Relaxed point defects in Sr2Cu2MgO2S2 (I4/mmm)

Each is one defect in a periodic cell, named by the atoms that it adds and removes. Nearby atoms may have rearranged, and its site needn't be the most stable one. Unless it was free, the lattice is the bulk crystal's, which may come from another functional.

Sr in place of one Cu atom (Cu17Mg9O18S18Sr19, charge +1), loosely relaxed in r2SCAN:
81
Lattice="12.0003 0 0 0 12.0003 0 6.0001 6.0001 8.7922" pbc="T T T"
O 2.001 0.008 0.006
O 5.999 0.002 0.004
O 9.998 0.006 0.004
O 11.999 2 0.05
O 2.001 3.993 0.006
O 5.999 3.998 0.003
Mg 8.003 4.005 0.002
O 9.998 3.995 0.006
Mg -0.001 8.001 -0.001
O 1.994 8.001 0.016
O 10.005 8.001 0.019
Mg 8.003 11.997 0.003
Mg 12 4.008 0.068
Mg 11.999 11.995 0.06
Sr 2.059 2.003 1.551
Sr 5.995 2.004 1.605
Sr 9.933 2.004 1.556
Sr 2.02 6.046 1.599
Sr 5.996 6.028 1.617
Sr 9.971 6.048 1.6
Sr 2.02 9.961 1.598
Sr 5.997 9.982 1.622
Sr 9.972 9.96 1.598
S 11.998 4.226 2.928
S 11.996 11.757 2.929
S 4.029 3.996 3.011
S 7.977 3.998 3.011
S 4.003 7.998 3.04
S 8.001 7.999 3.046
S 12.003 7.997 3.043
S 4.025 11.997 3.012
S 7.98 11.996 3.012
Cu 6.005 4.001 4.386
Cu 9.815 4.213 4.381
Cu 14.222 4.221 4.396
Cu 7.946 6.038 4.39
Cu 4.048 6.052 4.397
Cu 11.994 6.053 4.423
Cu 6.006 8.006 4.395
Cu 10.011 8.008 4.403
Cu 14.002 8.006 4.403
Cu 4.039 9.942 4.403
Cu 11.999 9.926 4.428
Cu 7.957 9.958 4.394
Cu 9.82 11.815 4.391
Cu 14.222 11.811 4.414
Cu 6.003 12.009 4.388
Cu 4.049 13.995 4.367
Cu 7.916 13.996 4.362
Sr 12.01 14.006 4.397
S 5.996 6.005 5.748
S 5.996 10.002 5.745
S 5.994 14.004 5.748
S 9.995 6.028 5.778
S 13.994 6.03 5.779
S 9.994 9.983 5.779
S 13.997 9.978 5.782
S 9.758 14.001 5.854
S 14.226 14 5.868
Sr 7.981 7.998 7.168
Sr 12.003 7.997 7.185
Sr 16.027 7.998 7.175
Sr 12.002 11.935 7.237
Sr 7.96 11.975 7.191
Sr 16.047 11.974 7.194
Sr 7.961 16.021 7.191
Sr 16.045 16.022 7.192
Sr 12.001 16.061 7.238
Mg 9.993 14 8.731
O 11.998 14 8.741
Mg 14.006 14 8.723
O 10.001 8.001 8.784
O 13.997 8.001 8.788
Mg 9.995 10.004 8.788
O 6 12.006 8.774
O 10.004 11.999 8.785
O 13.993 11.999 8.787
O 6 15.996 8.773
O 10.007 16.002 8.784
O 13.992 16.002 8.785
Mg 9.996 17.997 8.79

Cu in place of one O atom (Cu19Mg9O17S18Sr18, charge +1), loosely relaxed in r2SCAN:
81
Lattice="12.0003 0 0 0 12.0003 0 6.0001 6.0001 8.7922" pbc="T T T"
O 1.994 3.984 0.033
O 6 4.005 0.017
O 10.005 3.99 0.03
O 7.999 6.002 -0.001
O 11.999 6.063 0.025
Mg 11.998 8 0.027
O 12 9.939 0.021
O 1.993 12.014 0.044
Mg 4.01 11.985 0.043
O 5.999 11.997 0.011
Mg 7.987 11.985 0.048
O 10.003 12.011 0.04
Mg 4.012 4.016 0.061
Mg 7.989 4.017 0.066
Mg 11.997 4.182 0.179
Mg 11.996 11.82 0.166
Sr 2.061 1.992 1.622
Sr 5.997 2 1.641
Sr 9.93 1.992 1.626
Sr 2.04 6.048 1.637
Sr 5.994 6.03 1.62
Sr 9.949 6.046 1.642
Sr 2.042 9.961 1.635
Sr 5.994 9.983 1.613
Sr 9.949 9.963 1.64
S 4.012 3.996 3.023
S 7.994 3.997 3.029
S 12.006 3.991 2.971
S 12.003 7.999 2.997
S 4.013 12.005 3.033
S 7.992 12.004 3.038
S 12.004 12.012 2.965
S 4.001 8.002 3.089
S 8.003 8.001 3.089
Cu 11.994 5.98 4.35
Cu 10.079 8.001 4.341
Cu 13.934 8.001 4.34
Cu 6.001 4.015 4.405
Cu 10.021 3.954 4.366
Cu 14.002 3.968 4.361
Cu 4.036 5.959 4.402
Cu 7.933 5.967 4.394
Cu 6.005 7.999 4.446
Cu 4.048 10.043 4.401
Cu 7.922 10.036 4.391
Cu 11.996 10.018 4.35
Cu 6 11.974 4.407
Cu 10.028 12.044 4.366
Cu 13.994 12.033 4.361
Cu 4.005 14.003 4.413
Cu 7.98 14.002 4.411
Cu 11.996 13.999 4.372
S 10.025 5.961 5.681
S 13.96 5.968 5.69
S 10.026 10.044 5.673
S 13.96 10.038 5.682
S 5.993 13.999 5.743
S 10.002 14.001 5.733
S 13.986 14.001 5.729
S 5.988 6.012 5.785
S 5.989 9.973 5.802
Sr 8.335 8.01 6.999
Sr 15.685 8.006 7.011
Sr 12.005 8.001 7.183
Sr 8 11.994 7.181
Sr 12.003 11.983 7.173
Sr 16.002 11.998 7.184
Sr 8 15.996 7.176
Sr 12.001 16.006 7.168
Sr 16.004 15.996 7.181
Cu 6.016 8.006 8.102
O 10.031 8.001 8.774
O 13.97 8.001 8.784
O 9.998 12.001 8.789
O 8.014 14 8.783
Mg 10.005 14.001 8.752
O 11.997 14 8.777
Mg 13.989 14.001 8.757
O 15.981 14.001 8.789
O 9.997 16 8.784
O 13.999 16 8.786

Cu in place of one O atom (Cu19Mg9O17S18Sr18, charge +3), relaxed in r2SCAN:
81
Lattice="12.0003 0 0 0 12.0003 0 6.0001 6.0001 8.7922" pbc="T T T"
O 6 4.001 0.014
O 3.942 5.967 0.034
O 8.055 5.968 0.039
O 11.999 6.046 0.032
O 2.004 8.001 0.021
O 5.999 7.999 0.018
O 9.994 8.001 0.027
Mg 12 8.002 0.027
O 3.943 10.031 0.039
O 8.054 10.03 0.045
O 11.999 9.956 0.034
O 5.999 11.998 0.022
O 1.902 0.192 0.06
O 10.095 0.192 0.065
O 4.055 2 0.099
O 7.946 1.999 0.106
O 1.901 3.802 0.053
O 10.098 3.802 0.057
Mg 3.993 3.993 0.072
Mg 8.007 3.994 0.084
Mg 3.998 8 0.054
Mg 8 8 0.066
Mg 3.994 12.004 0.089
Mg 8.004 12.003 0.099
Sr 5.993 5.906 1.542
Sr 5.992 10.09 1.558
Sr 5.998 2.003 1.678
Sr 1.98 6.02 1.666
Sr 10.017 6.017 1.673
Sr 1.979 9.989 1.667
Sr 10.019 9.991 1.675
Sr 2.122 2.002 1.815
Sr 9.865 2.004 1.823
S 12.006 3.963 3.004
S 12.011 7.997 3.049
S 12.006 12.035 3.011
S 4.004 4.025 3.096
S 7.999 4.029 3.105
S 3.907 7.997 3.051
S 8.117 7.996 3.052
S 4.003 11.97 3.094
S 8.002 11.965 3.101
Cu 6.016 7.976 3.513
Cu 6.001 3.923 4.346
Cu 6.002 12.107 4.337
Cu 10.075 4.011 4.432
Cu 13.951 4.016 4.425
Cu 4.09 6.02 4.436
Cu 7.856 6.029 4.433
Cu 11.995 5.981 4.429
Cu 7.865 9.942 4.435
Cu 4.07 9.956 4.442
Cu 11.993 10.014 4.431
Cu 10.069 11.999 4.431
Cu 13.96 11.996 4.424
Cu 11.998 13.999 4.441
Cu 10.132 8.004 4.469
Cu 13.902 8.004 4.466
Cu 4.014 13.993 4.452
Cu 7.975 13.991 4.451
S 9.992 5.983 5.743
S 13.993 5.986 5.75
S 9.992 10.019 5.745
S 13.994 14.005 5.75
Cu 5.994 8.03 5.769
S 13.988 10.019 5.753
S 5.995 14.015 5.794
S 9.999 14.005 5.752
S 5.989 5.906 5.935
S 5.987 10.149 5.915
Sr 8.35 7.992 7.202
Sr 12.001 7.992 7.227
Sr 15.65 7.993 7.209
Sr 12.004 11.99 7.173
Sr 8.042 12.05 7.185
Sr 15.96 12.054 7.194
Sr 8.043 15.947 7.186
Sr 15.959 15.945 7.194
Sr 12.006 16.005 7.184
Mg 6 10.164 8.771
Mg 5.998 17.838 8.776

Cu in place of one O atom (Cu19Mg9O17S18Sr18, charge +2, atomic moments summing to 0.4 μB), loosely relaxed in r2SCAN:
81
Lattice="12.0003 0 0 0 12.0003 0 6.0001 6.0001 8.7922" pbc="T T T"
O 1.96 0.126 0.04
O 10.038 0.123 0.042
O 1.962 3.876 0.038
O 10.038 3.878 0.036
O 3.961 5.99 0.047
O 1.992 8 0
O 5.999 8.001 0.03
O 10.007 7.999 0.008
O 3.961 10.013 0.047
O 8.038 10.012 0.049
O 6 11.979 0.048
O 4.072 2.001 0.123
O 7.934 2.001 0.131
O 6 4.023 0.054
O 8.038 5.99 0.052
Mg 3.99 8.001 0.052
Mg 8.01 8.001 0.062
Mg 4.01 11.985 0.14
Mg 7.989 11.985 0.142
Mg 4.012 4.017 0.152
Mg 7.989 4.017 0.153
Sr 1.953 6.01 1.634
Sr 5.994 5.992 1.619
Sr 10.042 6.007 1.641
Sr 1.951 10.002 1.63
Sr 5.995 10.018 1.614
Sr 10.043 10.002 1.638
Sr 2.056 1.999 1.747
Sr 5.997 2.002 1.698
Sr 9.939 1.999 1.75
S 12.008 3.965 3.02
S 8.058 7.998 3.048
S 12.005 8 3.021
S 12.007 12.038 3.018
S 3.998 4.018 3.068
S 8.012 4.022 3.076
S 3.947 8 3.054
S 3.997 11.98 3.069
S 8.011 11.977 3.074
Cu 6.006 8.029 3.912
Cu 6.005 3.88 4.341
Cu 6.004 12.114 4.334
Cu 10.063 3.985 4.42
Cu 13.976 3.996 4.413
Cu 4.005 6.012 4.419
Cu 7.93 6.027 4.425
Cu 11.991 5.988 4.408
Cu 10.094 8 4.41
Cu 13.926 8.002 4.405
Cu 4.004 9.993 4.418
Cu 7.94 9.976 4.421
Cu 11.992 10.014 4.409
Cu 10.063 12.017 4.419
Cu 13.971 12.006 4.411
Cu 3.99 13.999 4.438
Cu 8.003 13.998 4.438
Cu 11.998 14 4.443
S 10.011 5.982 5.726
S 13.963 5.986 5.737
S 10.015 10.021 5.723
S 13.962 10.019 5.734
S 5.981 5.873 5.797
S 5.984 10.109 5.798
S 5.995 13.996 5.782
S 9.998 14.001 5.767
S 13.992 14.001 5.762
Cu 6.005 7.984 6.25
Sr 8.407 8.006 7.225
Sr 15.607 8.003 7.226
Sr 8.044 12.017 7.182
Sr 12.005 11.987 7.209
Sr 15.957 12.021 7.188
Sr 8.045 15.972 7.179
Sr 12.004 16.004 7.204
Sr 15.958 15.969 7.186
Sr 12.003 7.997 7.25
Mg 5.999 5.937 8.651
Mg 6 10.061 8.665
O 5.999 12.002 8.766
Mg 6 14 8.765
O 5.999 15.996 8.769

Cu in place of one S atom (Cu19Mg9O18S17Sr18, charge +1), loosely relaxed in r2SCAN:
81
Lattice="12.0003 0 0 0 12.0003 0 6.0001 6.0001 8.7922" pbc="T T T"
O 11.999 1.991 0.028
Mg 12.001 3.995 0.012
O 12.002 5.998 0.012
Mg 12 8 0.007
O 12 10.001 0.021
O 1.999 12 0.023
Mg 4 11.998 0.007
O 6.002 12.001 0.012
Mg 8.005 11.999 0.009
O 10.009 12.001 0.032
Sr 2.018 2.02 1.602
Sr 5.999 2.013 1.609
Sr 9.979 2.029 1.605
Sr 2.007 6.001 1.61
Sr 5.998 6 1.594
Sr 9.987 5.999 1.605
Sr 2.018 9.982 1.602
Sr 5.997 9.996 1.608
Sr 9.982 9.979 1.605
S 4.01 4.002 3.032
S 7.996 4.002 3.036
S 12.009 3.99 3.028
S 4.012 7.988 3.03
S 7.997 7.989 3.031
S 12.005 8.001 3.038
S 3.999 11.999 3.038
S 8.01 11.996 3.026
Cu 11.995 12.007 3.306
Cu 6.004 4.018 4.391
Cu 9.985 4.059 4.388
Cu 14.03 4.05 4.396
Cu 4.01 5.994 4.392
Cu 7.981 5.995 4.39
Cu 11.994 5.991 4.374
Cu 6.007 7.989 4.391
Cu 9.981 7.951 4.392
Cu 14.031 7.955 4.395
Cu 12.005 9.89 4.446
Cu 4.046 9.971 4.397
Cu 7.95 9.973 4.395
Cu 6.008 12.005 4.374
Cu 9.877 11.999 4.449
Cu 14.111 11.995 4.445
Cu 4.049 14.021 4.396
Cu 7.942 14.015 4.392
Cu 12.001 14.122 4.45
S 10.007 10.009 5.695
S 13.994 10.007 5.7
S 10.005 13.992 5.692
S 13.992 13.99 5.691
S 5.997 6.002 5.765
S 9.997 6.002 5.758
S 13.997 6.002 5.752
S 5.999 10.001 5.756
S 6 14.002 5.758
Sr 8.003 7.989 7.179
Sr 12.001 7.981 7.181
Sr 16.005 7.992 7.179
Sr 7.991 11.998 7.184
Sr 12.005 11.997 7.157
Sr 16.018 12.002 7.184
Sr 8 16.004 7.176
Sr 12.002 16.008 7.186
Sr 16.006 15.998 7.179
Mg 6.002 5.998 8.756
O 10.003 8.002 8.778
O 14.002 8.003 8.771
O 8.004 9.999 8.773
Mg 10.006 10.003 8.779
O 12.002 9.995 8.77
Mg 13.997 10.003 8.781
O 15.997 9.997 8.765
O 9.999 11.998 8.77
O 14.002 11.998 8.771
O 8.002 13.997 8.78
Mg 10.006 13.992 8.774
O 12.001 13.999 8.774
Mg 13.995 13.994 8.776
O 15.997 13.999 8.778
O 10.003 15.996 8.781
O 14.002 15.996 8.778

Cu in place of one S atom (Cu19Mg9O18S17Sr18, charge -1), loosely relaxed in r2SCAN:
81
Lattice="12.0003 0 0 0 12.0003 0 6.0001 6.0001 8.7922" pbc="T T T"
O 4.005 2.002 0.013
O 7.987 1.989 0.005
O 12.011 1.993 0.045
O 2.005 3.996 0.01
O 10.01 4.014 0.007
Mg 12.007 4 0.026
O 1.992 7.99 0.004
O 9.997 7.995 0.011
Mg 11.997 7.997 0.024
O 4.009 10.008 0.005
O 8.006 9.994 0.009
O 11.99 10.001 0.042
O 1.998 12.009 0.042
Mg 4.003 12.004 0.025
Mg 8 11.993 0.029
O 10.006 11.989 0.041
Mg 12.002 11.998 0.034
Sr 5.998 6.003 1.523
Sr 6.001 2.016 1.607
Sr 9.952 2.045 1.605
Sr 2.009 6.002 1.604
Sr 9.986 6 1.608
Sr 2.046 9.949 1.614
Sr 5.999 9.987 1.605
Sr 1.975 1.976 1.706
Sr 10.026 10.03 1.708
S 4.01 4.002 3.014
S 7.974 4.028 3.045
S 11.997 4.079 3.039
S 12.01 7.913 3.039
S 8.002 7.991 3.014
S 4.086 11.985 3.038
S 7.922 11.999 3.045
S 4.037 7.963 3.052
Cu 11.996 12.005 3.335
Cu 12.392 9.873 4.222
Cu 14.127 11.609 4.223
Cu 9.878 12.401 4.234
Cu 11.617 14.124 4.244
Cu 5.968 4.022 4.388
Cu 13.998 3.974 4.421
Cu 9.935 4.093 4.428
Cu 4.004 5.951 4.392
Cu 7.978 6.033 4.389
Cu 11.982 5.996 4.395
Cu 14.074 7.906 4.429
Cu 6.051 7.994 4.389
Cu 10.025 8.028 4.428
Cu 4.095 9.925 4.429
Cu 8.029 10.004 4.425
Cu 6.002 12.015 4.394
Cu 3.968 13.972 4.427
Cu 7.904 14.067 4.43
S 10.036 10.045 5.654
S 13.948 13.963 5.651
S 5.994 6.005 5.776
S 9.979 6.039 5.774
S 14.012 5.954 5.772
S 6.045 9.988 5.769
S 5.958 14.019 5.774
S 14.139 9.863 5.896
S 9.85 14.151 5.913
Sr 12.002 11.995 7.016
Sr 8.029 8.012 7.214
Sr 12.003 7.99 7.162
Sr 16.037 7.966 7.212
Sr 7.999 11.992 7.16
Sr 16.011 11.995 7.16
Sr 7.952 16.044 7.202
Sr 12.009 16.003 7.159
Sr 15.993 15.971 7.212
O 12.002 10.001 8.741
Mg 14.005 9.994 8.694
O 9.998 11.998 8.743
O 14.001 11.997 8.74
Mg 9.998 14.002 8.688
O 12.002 14.002 8.74
O 12.002 5.996 8.786
Mg 10.004 10 8.773
O 6.001 11.999 8.784
Mg 13.999 13.994 8.778

Cu in place of one S atom (Cu19Mg9O18S17Sr18, charge -3, atomic moments summing to 0.9 μB), relaxed in r2SCAN:
81
Lattice="12.0003 0 0 0 12.0003 0 6.0001 6.0001 8.7922" pbc="T T T"
O 4.025 1.982 0.04
O 7.992 1.985 0.031
O 1.996 4.016 0.023
O 10.015 4.009 0.031
Mg 12.004 4.004 0.008
O 10.016 7.975 0.039
Mg 12.007 7.992 0.031
O 7.982 10.004 0.023
Mg 4.008 11.992 0.029
Mg 7.995 11.996 0.008
O 1.993 7.987 0.054
O 4.012 10.005 0.051
Mg 12.003 11.996 0.19
Sr 6.002 5.996 1.479
Sr 2.019 2.032 1.6
Sr 6.004 2.017 1.613
Sr 2.016 6.008 1.621
Sr 9.984 5.997 1.615
Sr 5.99 9.982 1.62
Sr 9.965 9.984 1.603
Sr 10.018 1.987 1.65
Sr 1.967 10.031 1.733
S 12.002 4.105 3.038
S 7.892 11.997 3.031
S 4.024 4.016 3.051
S 8.016 3.984 3.054
S 12.008 7.928 3.078
S 4.007 7.994 3.053
S 7.985 7.978 3.053
S 4.079 11.991 3.073
Cu 12.024 11.976 3.068
Cu 9.946 11.882 4.096
Cu 12.171 14.052 4.097
Cu 11.53 9.988 4.183
Cu 14.029 12.435 4.174
Cu 10.077 3.88 4.438
Cu 6.037 3.998 4.381
Cu 14.009 3.954 4.439
Cu 3.985 6.017 4.381
Cu 7.999 5.964 4.38
Cu 11.983 6 4.416
Cu 5.984 8.014 4.38
Cu 9.953 7.958 4.434
Cu 13.963 8.063 4.446
Cu 3.929 10.047 4.447
Cu 8.056 10.007 4.44
Cu 6.005 12.014 4.419
Cu 8.115 13.926 4.432
Cu 4.035 14.046 4.436
S 6 5.997 5.725
S 9.984 5.968 5.773
S 14.011 5.99 5.766
S 6.011 9.987 5.765
S 6.028 14.013 5.772
S 14.101 9.898 5.903
S 9.914 14.078 5.929
S 9.874 9.835 5.976
S 14.158 14.127 5.972
Sr 12.015 11.985 6.906
Sr 7.963 7.937 7.199
Sr 12.01 7.977 7.155
Sr 16.029 7.971 7.202
Sr 8.004 11.993 7.17
Sr 16.021 11.991 7.156
Sr 7.985 16.012 7.242
Sr 12.006 15.995 7.168
Sr 16.06 16.036 7.201
Mg 10 9.986 8.689
O 12.008 9.99 8.74
Mg 14.016 9.984 8.679
O 14.01 11.992 8.741
Mg 9.993 14.005 8.73
Mg 14.012 14 8.69
O 8.018 5.996 8.776
O 12.002 5.995 8.768
O 15.988 5.997 8.759
O 6.003 8.012 8.759
O 6.004 11.998 8.771
O 9.998 11.995 8.754
O 12.004 14.001 8.753
O 6.002 15.982 8.776

Cu in place of one S atom (Cu19Mg9O18S17Sr18, charge -2, atomic moments summing to 0.4 μB), loosely relaxed in r2SCAN:
81
Lattice="12.0003 0 0 0 12.0003 0 6.0001 6.0001 8.7922" pbc="T T T"
Mg 7.997 0.005 0.008
O 4.02 1.989 0.019
O 8 2 0.014
O 1.987 4.017 0.025
O 10.001 4.001 0.018
Mg 11.996 4.002 0.016
O 1.994 7.991 0.035
O 10.01 7.981 0.022
Mg 12.003 7.994 0.014
O 4.009 10.005 0.03
O 7.982 10.014 0.02
Mg 4.007 11.997 0.007
Mg 12.008 11.992 0.162
Sr 5.995 6.004 1.506
Sr 2.036 2.032 1.599
Sr 5.998 2.019 1.607
Sr 2.01 6.005 1.613
Sr 9.98 6.003 1.611
Sr 5.994 9.99 1.608
Sr 9.962 9.969 1.599
Sr 10.046 1.954 1.692
Sr 1.968 10.032 1.69
S 4.028 4.019 3.044
S 8.009 3.99 3.026
S 4.008 7.995 3.015
S 7.98 7.977 3.046
S 12.002 4.049 3.069
S 12.003 7.939 3.072
S 4.068 11.997 3.064
S 7.944 11.998 3.058
Cu 12.012 11.988 3.116
Cu 11.592 9.929 4.223
Cu 9.953 11.679 4.226
Cu 14.079 12.358 4.233
Cu 12.368 14.04 4.215
Cu 10.036 3.929 4.434
Cu 6.041 4.001 4.379
Cu 14.059 4.041 4.436
Cu 3.993 6.029 4.379
Cu 7.995 5.96 4.379
Cu 11.988 5.986 4.394
Cu 9.938 7.946 4.44
Cu 5.973 8.008 4.378
Cu 14.007 8.037 4.428
Cu 3.969 9.998 4.428
Cu 7.966 9.956 4.437
Cu 6.016 12.009 4.396
Cu 8.063 13.953 4.432
Cu 4.045 14.054 4.439
S 5.995 6.005 5.722
S 14.004 10.005 5.734
S 9.986 5.973 5.768
S 14.008 6.034 5.766
S 5.97 9.993 5.769
S 6.024 14.012 5.767
S 9.958 14.032 5.817
S 9.835 9.853 5.959
S 14.149 14.164 5.958
Sr 12.001 12 6.972
Sr 7.945 7.939 7.204
Sr 12.006 7.994 7.156
Sr 16.005 7.998 7.212
Sr 7.994 11.999 7.17
Sr 16.008 11.994 7.161
Sr 7.996 16.002 7.214
Sr 12.001 16.004 7.164
Sr 16.061 16.054 7.203
Mg 9.991 9.992 8.696
O 12.002 9.998 8.742
O 9.997 11.999 8.748
O 14.003 11.998 8.745
Mg 9.993 14.005 8.741
O 12 14.002 8.745
Mg 14.008 14.009 8.695
O 8.018 5.991 8.77
O 12.003 6.004 8.779
O 15.991 6.009 8.788
O 17.992 8.009 8.79
Mg 14.004 9.997 8.757
O 17.996 11.997 8.788
O 6.007 15.982 8.77

Cu in place of one S atom (Cu19Mg9O18S17Sr18, charge -4, atomic moments summing to 0.5 μB), relaxed in r2SCAN:
81
Lattice="12.0003 0 0 0 12.0003 0 6.0001 6.0001 8.7922" pbc="T T T"
O 7.99 1.982 0.001
O 2 4.013 0.016
O 10.018 4.009 0.002
O 4.003 5.988 0
O 7.987 10 0.016
Mg 4.015 11.988 0.049
O 4.037 1.974 0.07
O 1.988 7.979 0.117
O 10.026 7.963 0.07
Mg 12.012 7.986 0.05
O 4.021 10.011 0.115
Mg 12.021 11.978 0.23
Sr 6.015 5.985 1.497
Sr 1.998 2.014 1.59
Sr 6.013 2.005 1.612
Sr 10.01 1.988 1.573
Sr 2.012 5.99 1.636
Sr 9.995 5.987 1.614
Sr 6.01 9.987 1.636
Sr 9.986 10.002 1.591
Sr 1.971 10.029 1.776
Cu 12.046 11.954 2.939
S 8.011 3.99 3.043
S 12.009 4.115 3.01
S 7.888 11.993 3.011
S 4.011 3.998 3.066
S 12.02 7.936 3.081
S 4.023 7.976 3.057
S 8.003 7.99 3.066
S 4.062 11.98 3.083
Cu 10.015 12.212 4.063
Cu 11.809 13.991 4.05
Cu 11.323 10.151 4.242
Cu 13.86 12.667 4.239
Cu 13.904 3.738 4.405
Cu 10.029 3.821 4.437
Cu 6.034 3.972 4.384
Cu 3.98 5.993 4.379
Cu 8.025 5.968 4.383
Cu 11.994 5.998 4.408
Cu 10.006 7.948 4.402
Cu 6.008 8.017 4.378
Cu 13.985 8.012 4.448
Cu 3.985 10.017 4.449
Cu 8.267 10.099 4.401
Cu 6.004 12.005 4.407
Cu 4.051 14 4.403
Cu 8.166 13.975 4.44
S 6.01 5.988 5.694
S 10 5.951 5.757
S 14.013 5.954 5.754
S 6.045 9.986 5.753
S 6.047 13.999 5.758
S 14.106 9.894 5.872
S 9.898 9.792 6.046
S 14.206 14.101 6.045
S 9.862 14.132 6.112
Sr 11.991 12.009 6.927
Sr 12.019 7.967 7.144
Sr 16.032 11.98 7.144
Sr 7.965 7.918 7.187
Sr 16.043 7.957 7.163
Sr 8.02 12 7.182
Sr 11.998 15.978 7.181
Sr 16.081 16.035 7.188
Sr 7.977 16.023 7.27
O 8.036 5.999 8.731
O 12.009 5.991 8.748
O 15.987 5.996 8.711
O 6.004 8.013 8.711
Mg 10.004 9.974 8.714
O 12.014 9.986 8.745
Mg 14.017 9.983 8.653
O 6.008 11.991 8.747
O 14.014 11.986 8.745
Mg 14.026 13.996 8.714
O 6.001 15.964 8.731
Mg 13.999 5.987 8.766
Mg 6.012 10 8.767
Mg 9.985 14.014 8.779
O 12.011 13.996 8.791

Cu in place of one Sr atom (Cu19Mg9O18S18Sr17, charge -2, atomic moments summing to 0.7 μB), relaxed in r2SCAN:
81
Lattice="12.0003 0 0 0 12.0003 0 6.0001 6.0001 8.7922" pbc="T T T"
Mg 0.005 7.995 0.004
O 0.015 9.996 0
O 2.003 12 0.014
O 6.012 11.999 0.003
O 10.016 11.999 0.028
O 6.005 3.905 0.076
O 8.093 5.998 0.066
O 6.001 8.091 0.072
Mg 12.01 12.003 0.071
Sr 6.044 5.994 1.378
Sr 1.994 2.029 1.632
Sr 6.018 2.017 1.607
Sr 10.014 2.033 1.636
Sr 2 5.999 1.585
Sr 10.006 5.999 1.592
Sr 1.98 9.987 1.645
Sr 6.021 9.992 1.604
Sr 10.018 9.973 1.64
S 12.027 12.006 2.944
S 4.018 4.023 3.002
S 8.008 4.003 3.036
S 12.021 4.037 2.993
S 4.013 7.972 2.998
S 8.008 7.981 3.033
S 12.02 7.953 2.992
S 4.025 11.998 3.028
S 8.039 11.994 3.062
Cu 6.005 4.064 4.34
Cu 12.013 5.996 4.348
Cu 6.005 7.954 4.336
Cu 10.049 4.081 4.357
Cu 13.999 4.052 4.364
Cu 3.996 5.996 4.352
Cu 8.009 5.995 4.356
Cu 10.052 7.916 4.36
Cu 13.992 7.952 4.365
Cu 4.007 9.969 4.376
Cu 7.988 9.962 4.387
Cu 6.017 12.011 4.381
Cu 14.1 11.994 4.372
Cu 4.006 14.023 4.378
Cu 7.994 14.016 4.389
Cu 9.969 11.983 4.489
Cu 12.052 13.247 5.115
Cu 12.047 10.783 5.234
S 6.001 6.005 5.748
S 9.937 9.843 5.73
S 14.08 9.893 5.734
S 5.996 9.992 5.72
S 5.998 14.016 5.725
S 9.937 14.148 5.738
S 14.08 14.112 5.735
S 10.007 5.996 5.775
S 14.008 5.997 5.762
Cu 11.113 12.112 7.023
Sr 12.025 8.005 7.149
Sr 7.968 11.997 7.126
Sr 7.999 7.969 7.178
Sr 16.017 7.977 7.183
Sr 15.963 11.996 7.165
Sr 7.995 16.021 7.184
Sr 12.019 15.974 7.154
Sr 16.022 16.013 7.187
Mg 10.034 9.989 8.685
Mg 13.978 10.028 8.674
O 6.006 12 8.713
O 9.999 12.006 8.674
Mg 10.02 14.025 8.747
Mg 13.981 13.971 8.689
Mg 10.006 6.001 8.787
Mg 14.017 5.999 8.77
O 6.016 8.007 8.785
O 9.989 7.987 8.772
O 14.027 7.994 8.773
Mg 6.006 10.007 8.786
O 8.014 10.012 8.764
O 16.013 9.979 8.751
O 8.01 13.991 8.775
O 16.013 14.018 8.756
O 9.983 16.017 8.789
O 14.027 16.005 8.778

Cu in place of one Mg atom (Cu19Mg8O18S18Sr18, charge -1), loosely relaxed in r2SCAN:
81
Lattice="12.0003 0 0 0 12.0003 0 6.0001 6.0001 8.7922" pbc="T T T"
O 4.014 2.003 -0.001
O 7.983 2.003 0.004
O 11.994 2.09 0.004
Mg 3.992 3.993 -0.001
O 5.999 4.007 0.001
O 9.995 4.015 0.001
Mg 11.999 4.036 0.004
O 4.007 5.999 0.001
O 7.993 5.999 0.004
O 11.997 6.002 0.001
Mg 3.993 8.007 0
O 5.999 7.993 0.002
O 9.996 7.983 0.003
O 7.985 9.996 0.004
O 6.003 11.999 0.003
Mg 7.97 12 0.002
O 9.917 11.999 0.005
Sr 1.948 1.956 1.585
Sr 5.992 2.01 1.61
Sr 10.039 1.951 1.591
Sr 2.001 6.005 1.612
Sr 5.995 6.003 1.613
Sr 9.99 6.001 1.617
Sr 1.943 10.048 1.585
Sr 5.992 9.996 1.611
Sr 10.048 10.055 1.59
S 3.99 3.981 3.015
S 8.017 3.981 3.015
S 3.989 8.011 3.013
S 8.021 8.01 3.012
S 8.002 11.992 3.05
S 12.004 3.994 3.051
S 12.001 7.994 3.055
S 4.005 11.993 3.054
S 12.006 11.992 3.164
Cu 6.006 3.984 4.365
Cu 9.999 3.998 4.394
Cu 14.015 3.997 4.393
Cu 3.97 5.993 4.366
Cu 8.013 5.992 4.366
Cu 11.987 5.989 4.394
Cu 6.006 8.027 4.362
Cu 9.997 8.015 4.398
Cu 14.015 8.016 4.394
Cu 3.98 9.983 4.395
Cu 8 9.984 4.392
Cu 11.991 9.971 4.426
Cu 6.01 12.009 4.396
Cu 9.985 12.006 4.423
Cu 14.028 12.008 4.423
Cu 3.982 14.001 4.396
Cu 7.999 13.999 4.393
Cu 11.992 14.016 4.424
S 5.991 6.007 5.63
S 9.994 6.004 5.738
S 13.991 6.004 5.733
S 5.992 10.003 5.734
S 5.994 14.005 5.739
S 9.98 9.991 5.774
S 14.009 9.989 5.775
S 9.98 14.017 5.773
S 14.006 14.019 5.774
Sr 7.953 7.943 7.205
Sr 16.045 7.942 7.202
Sr 12.006 7.999 7.182
Sr 8.009 11.996 7.18
Sr 12.005 11.997 7.181
Sr 15.995 11.995 7.177
Sr 7.954 16.046 7.203
Sr 12.006 15.991 7.182
Sr 16.046 16.049 7.2
Cu 6.006 6.001 8.788
O 8.086 5.998 8.79
Mg 10.034 6 8.786
O 8.003 10.017 8.79
Mg 14.006 9.992 8.791
Mg 6 13.967 8.787
O 8.004 13.983 8.79
Mg 14.006 14.006 8.79
O 5.996 15.912 8.785
O 10.014 15.996 8.791
